Relaxed structures from a DFT study of an O vacancy near the interface of amorphous HfO2 on amorphous InGaZnO4

They can include metastable forms and reference structures, such as a clean host or a free molecule. Learned potentials proposed many of the starting structures, and made any amorphous part.

A reaction's end (Ga20H2Hf40In20O159Zn20, charge +2), relaxed in r2SCAN:
261
Lattice="11 0 0 0 11 0 0 0 26.3517" pbc="T T T"
O 7.874 1.054 0.045
O 6.048 8.407 0.099
In 1.71 9.327 0.233
O 4.36 5.713 0.437
O 5.177 0.092 0.463
Ga 0.869 4.34 0.716
O 3.428 8.281 0.667
In 9.541 2.16 0.892
O 10.384 5.609 0.893
Zn 5.229 2.031 0.983
O 0.204 7.977 1.121
O 7.632 9.789 1.53
Zn 6.979 7.515 1.588
O 7.185 5.445 1.664
In 4.84 9.579 1.824
In 1.893 1.055 1.914
In 9.698 9.566 1.867
O 0.745 10.309 1.857
O 0.741 2.84 1.977
O 1.837 5.361 2.003
Zn 7.261 0.607 2.065
O 3.664 2.176 2.204
Ga 8.992 5.527 2.24
In 3.625 6.615 2.195
O 6.612 2.438 2.348
O 8.784 7.471 2.311
Ga 0.648 6.78 2.473
O 9.227 3.681 2.634
O 9.243 0.884 2.657
Zn 6.167 4.232 2.832
O 5.349 7.756 2.776
O 3.21 10.462 2.841
Zn 2.971 3.796 2.917
O 1.988 7.83 3.141
O 5.859 10.869 3.412
O 4.524 4.921 3.486
Ga 1.628 9.624 3.58
Zn 4.25 0.96 3.712
O 10.459 5.947 3.65
Zn 8.146 2.466 3.817
In 0.114 3.864 3.779
O 10.333 9.31 3.938
O 1.236 0.632 4.096
O 7.657 5.988 4.496
In 9.119 7.618 4.52
In 10.205 0.401 4.593
O 2.006 3.998 4.607
In 5.781 7.156 4.728
Ga 6.847 10.372 4.855
O 3.675 6.826 5.016
O 7.273 8.636 5.011
O 6.814 3.235 5.059
O 8.194 0.653 5.248
O 10.214 2.661 5.193
O 3.763 1.751 5.404
O 2.085 9.454 5.452
In 3.647 4.804 5.588
Ga 7.281 4.809 5.852
In 2.041 0.642 6.076
Zn 5.469 2.149 6.058
Ga 3.018 8.042 6.173
O 5.651 5.576 6.339
O 6.01 0.093 6.358
O 9.93 7.557 6.477
O 10.988 10.779 6.51
Zn 0.396 8.842 6.746
O 4.764 8.496 6.776
Ga 10.645 3.108 6.926
Ga 7.784 0.986 7.085
O 8.372 4.918 7.339
O 0.105 4.813 7.432
O 1.832 7.509 7.466
Ga 4.903 10.171 7.504
O 1.013 1.966 7.608
O 3.26 4.496 7.642
Ga 9.78 6.134 7.582
O 6.484 2.238 7.727
Zn 5.628 6.983 7.704
O 3.182 10.809 7.736
O 9.228 2.187 7.761
Zn 1.75 5.681 8.111
O 8.51 10.655 8.144
In 10.454 0.463 8.455
O 7.274 7.26 8.674
In 7.789 3.515 8.86
O 0.622 9.627 8.881
Zn 2.182 2.42 9.003
O 5.786 10.42 9.086
In 7.61 9.188 9.236
Ga 4.268 4.584 9.268
O 4.587 6.487 9.268
O 10.327 6.732 9.325
Ga 2.41 10.071 9.259
Zn 5.6 1.419 9.45
O 4.011 2.71 9.567
O 6.14 4.478 10.029
O 3.663 8.972 10.031
O 2.466 5.511 10.144
Ga 10.935 8.378 10.062
O 2.136 0.532 10.315
O 7.305 1.995 10.292
O 9.251 4.017 10.258
O 10.178 0.983 10.51
In 6.384 6.598 10.544
Ga 3.226 7.216 10.55
O 9.301 9.069 10.607
O 1.44 2.97 10.791
Ga 9.702 5.718 10.753
O 1.417 7.966 11.116
O 6.546 8.763 11.08
Ga 5.006 9.88 11.083
O 5.114 0.722 11.313
In 8.313 0.624 11.43
In 3.408 1.854 11.541
In 10.476 2.907 11.512
O 8.226 6.365 11.595
Zn 0.79 0.285 11.684
Zn 6.73 3.247 11.75
Ga 1.861 4.567 11.677
O 0.02 5.118 11.894
O 4.597 6.769 11.915
O 3.582 3.918 12.144
In 8.611 8.373 12.519
O 0.087 9.82 12.649
O 4.361 9.482 12.792
Ga 4.556 5.23 12.9
O 7.653 1.986 12.969
Ga 1.009 8.239 12.983
O 10.686 1.585 13.115
O 8.063 10.399 13.058
O 2.475 0.927 13.18
O 6.25 4.5 13.166
O 10.386 7.321 13.328
O 2.014 6.553 13.405
O 1.241 3.854 13.545
Zn 5.55 8.201 13.479
Zn 7.86 5.715 13.702
O 7.251 7.537 13.81
H 9.298 4.672 13.866
Zn 10.113 10.773 13.955
Hf 0.27 5.605 14.087
Zn 3.269 10.28 14.102
Hf 1.353 2.068 14.429
H 8.634 2.65 14.475
Hf 7.208 0.776 14.573
O 4.273 5.443 14.731
O 1.855 8.766 14.657
O 5.592 2.19 15.125
Hf 2.983 7.061 15.254
O 4.695 8.127 15.301
O 0.575 0.269 15.431
O 8.406 2.488 15.422
Hf 5.704 4.184 15.407
O 8.816 10.961 15.452
O 7.396 5.142 15.633
O 5.906 10.709 15.675
O 2.801 2.537 15.811
O 1.632 5.59 15.832
O 10.185 5.934 15.827
O 0.009 2.804 15.868
O 3.204 10.703 15.987
Hf 9.19 4.304 16.314
Hf 4.421 1.202 16.54
Hf 10.002 1.128 16.577
Hf 1.296 9.712 16.676
Hf 5.794 8.944 16.789
O 7.476 7.968 16.935
O 2.364 7.826 17.093
O 10.759 8.219 17.098
O 5.433 4.292 17.344
Hf 1.746 3.353 17.449
Hf 0.605 6.409 17.462
O 10.876 4.337 17.662
O 10.499 10.6 17.77
O 5.035 7.359 17.922
O 5.804 1.439 17.996
O 8.296 4.63 18.008
Hf 9.003 8.704 18.14
O 9.257 2.007 18.203
O 3.43 2.282 18.237
Hf 6.696 6.092 18.204
O 2.226 10.254 18.309
O 2.098 5.143 18.549
O 5.054 9.897 18.482
O 7.935 10.371 18.503
O 0.972 1.961 18.577
Hf 3.499 8.482 19.027
Hf 5.181 3.187 19.15
O 8.094 7.17 19.23
Hf 9.84 3.751 19.341
O 10.56 6.118 19.314
Hf 9.653 0.369 19.613
O 1.617 7.758 19.649
Hf 6.279 0.226 19.727
Hf 2.516 0.819 19.673
O 5.82 5.267 19.74
O 9.961 9.022 19.929
O 6.808 2.47 20.136
O 4.519 1.249 20.333
Hf 1.366 5.76 20.384
O 0.509 0.161 20.581
O 8.632 4.731 20.566
O 2.963 9.913 20.589
O 9.71 2.147 20.697
O 0.414 4.016 20.721
O 4.223 7.578 20.653
O 4.143 3.807 20.789
O 8.088 0.149 20.876
Hf 9.234 6.645 20.949
Hf 0.762 9.119 21.044
O 2.239 1.986 21.357
O 5.96 9.913 21.412
Hf 4.642 5.706 21.619
Hf 7.455 3.526 21.729
O 0.14 7.025 21.734
Hf 0.358 2.196 21.878
O 7.895 7.825 21.851
O 2.519 5.923 21.993
Hf 4.089 2.317 22.321
O 6.495 5.202 22.297
Hf 4.159 9.215 22.257
Hf 7.88 9.774 22.378
O 10.067 9.552 22.541
O 2.063 8.68 22.585
O 4.011 0.212 22.825
O 6.12 2.394 22.861
O 8.948 5.668 22.871
O 5.07 7.385 23.082
O 8.68 2.898 23.207
O 4.128 4.279 23.21
O 0.605 0.795 23.441
O 0.382 3.376 23.508
Hf 1.51 6.965 23.471
Hf 7.232 6.733 23.571
O 8.505 0.117 23.985
O 7.238 8.769 24.099
O 3.235 2.102 24.278
Hf 9.685 4.4 24.323
Hf 10.38 10.406 24.367
O 3.94 9.262 24.499
O 6.107 0.296 24.558
Hf 7.294 1.983 24.568
O 0.072 6.01 24.594
O 2.936 6.342 24.701
Hf 4.11 0.235 24.865
O 5.867 5.839 24.881
O 0.601 8.615 24.875
Hf 1.19 2.053 25.003
Hf 3.998 4.348 25.185
O 8.457 6.357 25.276
Hf 4.562 7.422 25.325
O 8.229 3.598 25.576
O 5.557 3.053 25.706
Hf 7.262 10.023 25.787
O 10.778 0.795 25.903
O 10.733 3.345 25.918
Hf 10.139 7.265 25.872
O 9.288 9.247 25.891
O 2.252 3.681 26.004
O 2.371 0.39 26.113
Zn 6.886 4.857 26.212

A reaction's end (Ga20H2Hf40In20O159Zn20, charge +2), relaxed in r2SCAN:
261
Lattice="11 0 0 0 11 0 0 0 26.3517" pbc="T T T"
O 7.874 1.047 0.062
O 6.066 8.402 0.099
In 1.732 9.326 0.237
O 4.381 5.715 0.447
O 5.19 0.091 0.465
Ga 0.887 4.36 0.717
O 3.45 8.285 0.679
In 9.527 2.189 0.898
O 10.386 5.609 0.891
Zn 5.261 2.027 1
O 0.231 7.98 1.124
O 7.633 9.791 1.543
Zn 7.016 7.548 1.594
O 7.208 5.466 1.689
In 4.85 9.597 1.842
In 1.907 1.071 1.922
In 9.716 9.604 1.864
O 0.769 10.319 1.852
O 0.785 2.875 1.989
O 1.861 5.399 1.98
Zn 7.289 0.611 2.096
O 3.688 2.184 2.196
In 3.651 6.636 2.209
Ga 9.015 5.541 2.261
O 8.822 7.495 2.307
O 6.642 2.443 2.37
Ga 0.677 6.801 2.484
O 9.277 0.868 2.637
O 9.241 3.685 2.648
Zn 6.196 4.239 2.846
O 5.385 7.775 2.765
Zn 2.965 3.807 2.877
O 3.221 10.484 2.85
O 2.006 7.855 3.157
O 5.869 10.886 3.427
O 4.536 4.926 3.454
O 10.484 5.96 3.647
Ga 1.625 9.65 3.579
Zn 4.265 0.985 3.721
In 0.133 3.878 3.786
Zn 8.159 2.5 3.865
O 10.379 9.342 3.934
O 1.24 0.688 4.085
O 7.715 6.019 4.504
In 9.162 7.655 4.511
In 10.216 0.43 4.597
O 2.028 4.044 4.578
In 5.846 7.21 4.711
Ga 6.86 10.42 4.877
O 3.735 6.893 4.971
O 7.321 8.69 5.001
O 6.809 3.295 5.082
O 8.2 0.721 5.238
O 10.2 2.692 5.19
O 3.784 1.79 5.4
O 2.1 9.52 5.441
In 3.703 4.857 5.505
Ga 7.313 4.86 5.879
In 2.048 0.703 6.064
Zn 5.467 2.211 6.1
Ga 3.057 8.107 6.123
O 5.692 5.664 6.315
O 6.036 0.157 6.378
O 9.966 7.606 6.455
O 10.998 10.831 6.513
O 4.781 8.603 6.737
Zn 0.424 8.896 6.742
Ga 10.638 3.149 6.921
Ga 7.784 1.047 7.094
O 0.116 4.863 7.357
O 8.385 4.962 7.378
O 1.873 7.56 7.41
O 3.317 4.526 7.525
Ga 4.915 10.249 7.529
O 1.014 2.018 7.587
Ga 9.793 6.184 7.552
Zn 5.683 7.107 7.639
O 3.194 10.899 7.736
O 9.223 2.245 7.769
O 6.49 2.292 7.772
Zn 1.784 5.709 7.948
O 8.525 10.704 8.118
In 10.452 0.52 8.47
O 7.293 7.383 8.637
In 7.821 3.546 8.93
O 0.632 9.669 8.871
Zn 2.167 2.424 9.006
Ga 4.313 4.656 9.126
O 5.792 10.508 9.117
O 4.595 6.596 9.164
Ga 2.407 10.154 9.245
O 10.347 6.768 9.276
In 7.629 9.29 9.277
Zn 5.573 1.506 9.485
O 3.972 2.815 9.589
O 6.119 4.56 9.903
O 2.514 5.571 9.929
Ga 10.948 8.405 10.043
O 3.665 9.075 10.021
O 2.093 0.608 10.294
O 9.31 4.01 10.326
O 7.285 2.05 10.389
Ga 3.233 7.295 10.424
O 10.186 1.079 10.507
In 6.351 6.661 10.458
O 9.327 9.093 10.606
Ga 9.723 5.743 10.688
O 1.365 3.024 10.758
O 1.442 7.931 11.056
O 6.529 8.807 11.089
Ga 5.008 9.969 11.099
O 5.017 0.827 11.32
Ga 1.831 4.701 11.383
O 8.217 6.433 11.448
Zn 0.715 0.308 11.645
In 8.425 0.797 11.593
In 3.3 1.938 11.565
In 10.505 3.017 11.752
Zn 6.564 3.159 11.81
O 0.13 5.293 11.802
O 4.529 6.81 11.823
O 3.319 3.995 12.244
In 8.548 8.39 12.486
O 0.173 9.78 12.598
O 4.386 9.538 12.81
Ga 4.381 5.317 12.853
Ga 1.017 8.177 12.938
O 6.05 4.521 13.045
O 8.061 10.414 13.05
O 10.52 1.408 13.127
O 7.53 2.045 13.138
O 2.389 0.941 13.185
H 9.269 4.726 13.311
O 10.334 7.363 13.339
Zn 7.848 5.662 13.366
O 1.992 6.527 13.393
Zn 5.521 8.199 13.465
O 0.762 3.68 13.611
O 7.195 7.425 13.745
Hf 0.173 5.585 14.031
Zn 10.11 10.523 13.972
Zn 3.204 10.288 14.071
H 7.718 3.599 14.409
Hf 1.202 1.934 14.495
Hf 7.296 0.739 14.696
O 4.195 5.444 14.71
O 1.843 8.739 14.651
O 5.393 2.161 15.132
O 7.576 4.341 15.056
Hf 5.549 4.093 15.329
Hf 2.93 7.061 15.256
O 4.685 8.092 15.302
O 0.49 0.125 15.455
O 8.82 10.58 15.455
O 10.027 5.587 15.724
O 8.315 2.058 15.828
O 2.676 2.461 15.83
O 1.528 5.604 15.757
O 5.899 10.716 15.764
O 10.94 2.556 16.048
O 3.154 10.646 15.981
Hf 9.207 3.891 16.416
Hf 9.86 0.877 16.612
Hf 4.391 1.115 16.586
Hf 1.306 9.631 16.71
Hf 5.782 8.907 16.787
O 7.454 7.904 16.966
O 2.328 7.779 17.111
O 10.693 8.091 17.05
O 5.548 4.382 17.25
Hf 0.501 6.272 17.392
Hf 1.708 3.231 17.514
O 10.862 4.241 17.702
O 8.218 4.64 17.903
O 10.52 10.462 17.885
O 5.817 1.45 18.012
O 5.015 7.364 17.962
O 3.461 2.273 18.235
Hf 9.019 8.682 18.161
O 9.357 1.978 18.294
Hf 6.688 6.113 18.28
O 2.255 10.235 18.324
O 2.058 5.107 18.505
O 5.061 9.909 18.473
O 7.987 10.392 18.497
O 1.028 1.914 18.756
Hf 5.21 3.183 19.148
Hf 3.501 8.47 19.055
O 10.556 6.058 19.322
O 8.085 7.173 19.271
Hf 9.864 3.747 19.431
Hf 6.295 0.224 19.727
Hf 9.677 0.387 19.674
Hf 2.551 0.78 19.732
O 1.639 7.753 19.698
O 5.779 5.248 19.76
O 9.954 8.872 19.987
O 6.822 2.479 20.152
O 4.549 1.24 20.344
Hf 1.383 5.762 20.359
O 8.589 4.752 20.534
O 0.504 0.114 20.642
O 2.988 9.895 20.62
O 4.239 7.564 20.678
O 9.701 2.16 20.796
O 4.151 3.774 20.793
O 0.436 4.006 20.751
O 8.097 0.136 20.891
Hf 9.251 6.669 20.963
Hf 0.752 9.082 21.09
O 2.268 1.949 21.405
O 5.973 9.902 21.416
Hf 4.641 5.683 21.64
Hf 7.486 3.522 21.763
O 0.16 6.992 21.753
Hf 0.393 2.188 21.922
O 7.894 7.816 21.876
O 2.526 5.891 21.987
Hf 4.117 2.306 22.341
O 6.501 5.188 22.308
Hf 4.178 9.198 22.279
Hf 7.882 9.767 22.405
O 2.08 8.651 22.609
O 10.068 9.531 22.568
O 4.033 0.199 22.838
O 6.142 2.388 22.87
O 8.957 5.637 22.862
O 5.085 7.37 23.101
O 4.144 4.267 23.223
O 8.676 2.908 23.273
O 0.622 0.786 23.471
O 0.397 3.374 23.532
Hf 1.531 6.93 23.477
Hf 7.243 6.719 23.578
O 8.514 0.108 24.002
O 7.249 8.757 24.117
O 3.256 2.095 24.294
Hf 9.691 4.408 24.365
Hf 10.386 10.404 24.392
O 3.951 9.252 24.514
O 6.119 0.293 24.563
Hf 7.29 1.99 24.608
O 0.088 6.007 24.613
O 2.96 6.321 24.705
Hf 4.121 0.228 24.877
O 5.887 5.824 24.895
O 0.608 8.613 24.889
Hf 1.207 2.047 25.032
Hf 4.019 4.344 25.201
O 8.483 6.332 25.269
Hf 4.582 7.414 25.342
O 8.256 3.589 25.649
O 5.582 3.043 25.714
Hf 7.266 10.023 25.8
O 10.779 0.799 25.923
O 10.758 3.345 25.934
Hf 10.155 7.27 25.889
O 9.296 9.246 25.913
O 2.274 3.682 26.016
O 2.38 0.392 26.119
Zn 6.915 4.876 26.239

A reaction's end (Ga20H2Hf40In20O159Zn20, charge +2), relaxed in r2SCAN:
261
Lattice="11 0 0 0 11 0 0 0 26.3517" pbc="T T T"
O 7.855 1.036 0.048
O 6.044 8.4 0.096
In 1.711 9.322 0.224
O 4.367 5.707 0.434
O 5.172 0.085 0.456
Ga 0.874 4.346 0.715
O 3.426 8.274 0.665
In 9.508 2.178 0.874
O 10.383 5.611 0.898
Zn 5.229 2.021 0.977
O 0.21 7.976 1.116
O 7.627 9.776 1.531
Zn 6.993 7.533 1.588
O 7.189 5.457 1.669
In 4.834 9.576 1.817
O 0.746 10.308 1.85
In 1.889 1.056 1.904
In 9.7 9.574 1.859
O 0.77 2.859 1.987
O 1.843 5.376 1.991
Zn 7.26 0.597 2.06
O 3.668 2.17 2.192
Ga 8.995 5.532 2.25
In 3.63 6.616 2.191
O 6.617 2.434 2.338
O 8.797 7.477 2.313
Ga 0.652 6.784 2.471
O 9.244 0.884 2.641
O 9.23 3.683 2.634
Zn 6.163 4.227 2.803
O 5.357 7.757 2.767
O 3.209 10.463 2.833
Zn 2.951 3.79 2.889
O 1.989 7.833 3.147
O 5.857 10.867 3.406
O 4.522 4.907 3.463
Ga 1.625 9.628 3.571
Zn 4.248 0.96 3.7
O 10.467 5.951 3.654
Zn 8.144 2.465 3.805
In 0.115 3.867 3.779
O 10.346 9.315 3.935
O 1.236 0.64 4.085
O 7.682 5.992 4.487
In 9.138 7.624 4.522
In 10.207 0.407 4.581
O 2.009 4.005 4.593
In 5.807 7.161 4.709
Ga 6.851 10.375 4.845
O 3.702 6.833 4.99
O 7.289 8.642 5.009
O 6.82 3.236 5.054
O 8.196 0.659 5.232
O 10.214 2.654 5.184
O 3.765 1.758 5.389
O 2.097 9.469 5.443
In 3.672 4.803 5.54
Ga 7.297 4.811 5.838
Zn 5.47 2.156 6.044
In 2.044 0.652 6.061
Ga 3.033 8.048 6.139
O 6.015 0.103 6.346
O 5.67 5.585 6.317
O 9.936 7.564 6.488
O 10.994 10.783 6.499
Zn 0.411 8.847 6.727
O 4.769 8.514 6.757
Ga 10.644 3.101 6.915
Ga 7.78 0.993 7.069
O 8.385 4.914 7.328
O 0.116 4.809 7.386
O 1.846 7.509 7.428
Ga 4.911 10.183 7.496
O 1.011 1.964 7.605
O 3.287 4.486 7.587
Ga 9.794 6.126 7.578
O 6.479 2.244 7.72
Zn 5.65 7.005 7.667
O 3.196 10.845 7.731
O 9.225 2.186 7.755
Zn 1.766 5.672 8.029
O 8.513 10.656 8.116
In 10.45 0.455 8.445
O 7.291 7.256 8.649
In 7.794 3.522 8.848
O 0.637 9.624 8.866
Zn 2.19 2.405 8.991
O 5.806 10.425 9.073
Ga 4.3 4.595 9.191
O 4.595 6.503 9.217
In 7.631 9.184 9.206
Ga 2.414 10.099 9.242
O 10.376 6.679 9.328
Zn 5.584 1.433 9.43
O 4.002 2.743 9.574
O 6.139 4.493 9.978
O 2.459 5.538 10.042
Ga 10.959 8.351 10.03
O 3.666 8.996 10.003
O 9.296 4.001 10.222
O 2.119 0.557 10.299
O 7.286 2.026 10.286
O 10.134 0.948 10.506
In 6.391 6.598 10.512
Ga 3.237 7.232 10.485
O 9.321 9.011 10.558
O 1.426 2.982 10.777
Ga 9.736 5.685 10.763
O 1.434 7.933 11.088
O 6.561 8.764 11.053
Ga 5.013 9.883 11.063
O 5.08 0.729 11.269
In 8.231 0.616 11.421
In 3.387 1.878 11.549
In 10.457 2.848 11.48
Ga 1.853 4.625 11.538
O 8.239 6.331 11.562
Zn 0.776 0.274 11.66
Zn 6.694 3.23 11.758
O 4.583 6.776 11.849
O 0.045 5.037 11.953
O 3.494 3.963 12.168
In 8.573 8.352 12.464
O 0.139 9.814 12.639
O 4.374 9.466 12.771
Ga 4.534 5.268 12.864
O 7.566 1.944 12.964
Ga 1.033 8.229 12.956
O 8.155 10.366 13.01
O 10.775 1.597 13.102
O 6.199 4.501 13.128
O 2.523 0.916 13.189
O 10.37 7.337 13.307
O 1.981 6.535 13.393
Zn 5.563 8.222 13.503
Zn 7.849 5.665 13.669
O 1.355 3.825 13.763
H 9.293 4.659 13.793
O 7.232 7.486 13.763
Zn 10.017 10.68 13.907
Hf 0.176 5.66 14.105
Zn 3.318 10.251 14.108
H 2.183 4.103 14.191
Hf 1.315 1.795 14.544
O 1.851 8.754 14.649
Hf 7.234 0.965 14.688
O 4.212 5.452 14.697
O 5.495 2.238 15.133
Hf 2.958 7.093 15.26
O 4.68 8.166 15.311
O 0.447 0.149 15.437
Hf 5.647 4.207 15.415
O 8.763 10.842 15.427
O 7.378 5.091 15.577
O 5.864 10.772 15.711
O 8.271 2.339 15.755
O 2.741 2.555 15.821
O 1.578 5.626 15.79
O 10.108 5.859 15.814
O 10.959 2.666 15.912
O 3.088 10.78 15.948
Hf 9.091 4.166 16.299
Hf 9.838 1.073 16.588
Hf 4.401 1.197 16.556
Hf 1.241 9.671 16.713
Hf 5.809 8.983 16.797
O 7.47 7.966 16.933
O 2.34 7.824 17.099
O 10.722 8.174 17.084
O 5.392 4.328 17.345
Hf 0.525 6.343 17.433
Hf 1.687 3.299 17.482
O 10.82 4.286 17.639
O 10.44 10.55 17.807
O 5.035 7.389 17.925
O 5.792 1.463 18.008
O 8.246 4.592 18.001
Hf 8.989 8.711 18.145
O 3.411 2.267 18.24
Hf 6.684 6.101 18.214
O 9.27 1.951 18.309
O 2.194 10.25 18.314
O 2.044 5.121 18.515
O 5.013 9.932 18.464
O 7.89 10.361 18.508
O 0.966 1.955 18.682
Hf 3.488 8.482 19.025
Hf 5.167 3.194 19.15
O 8.081 7.163 19.23
O 10.543 6.091 19.308
Hf 9.818 3.734 19.357
Hf 6.271 0.242 19.731
Hf 9.653 0.37 19.657
Hf 2.512 0.809 19.697
O 5.796 5.277 19.743
O 1.615 7.754 19.665
O 9.941 8.964 19.955
O 6.79 2.475 20.147
O 4.511 1.253 20.344
Hf 1.357 5.756 20.37
O 0.498 0.14 20.612
O 8.611 4.735 20.561
O 2.961 9.905 20.592
O 0.403 4.015 20.724
O 4.218 7.576 20.651
O 9.681 2.156 20.769
O 4.12 3.808 20.784
O 8.071 0.147 20.889
Hf 9.227 6.65 20.944
Hf 0.75 9.099 21.054
O 2.238 1.975 21.376
O 5.949 9.908 21.41
Hf 4.637 5.702 21.615
Hf 7.465 3.514 21.741
O 0.136 7.007 21.733
Hf 0.359 2.207 21.893
O 7.878 7.816 21.851
O 2.513 5.912 21.983
Hf 4.086 2.315 22.321
O 6.49 5.188 22.295
Hf 4.154 9.207 22.254
Hf 7.867 9.765 22.384
O 2.057 8.667 22.589
O 10.052 9.54 22.55
O 4.001 0.204 22.824
O 6.115 2.387 22.863
O 8.946 5.66 22.87
O 5.066 7.375 23.081
O 4.126 4.275 23.209
O 8.656 2.909 23.256
O 0.596 0.796 23.451
O 0.373 3.382 23.519
Hf 1.51 6.947 23.465
Hf 7.23 6.719 23.562
O 8.494 0.105 23.992
O 7.235 8.752 24.104
O 3.232 2.099 24.28
Hf 9.675 4.405 24.348
Hf 10.371 10.406 24.369
O 6.099 0.285 24.55
O 3.933 9.253 24.499
Hf 7.267 1.986 24.587
O 0.071 6.008 24.601
O 2.936 6.33 24.698
Hf 4.102 0.228 24.858
O 5.869 5.828 24.878
O 0.593 8.613 24.875
Hf 1.185 2.051 25.01
Hf 4 4.341 25.182
O 8.462 6.328 25.276
Hf 4.562 7.414 25.32
O 8.24 3.577 25.635
O 5.56 3.038 25.696
Hf 7.254 10.015 25.782
O 10.763 0.801 25.91
O 10.741 3.348 25.926
Hf 10.139 7.265 25.875
O 9.282 9.24 25.896
O 2.257 3.678 26.007
O 2.362 0.387 26.108
Zn 6.905 4.877 26.212
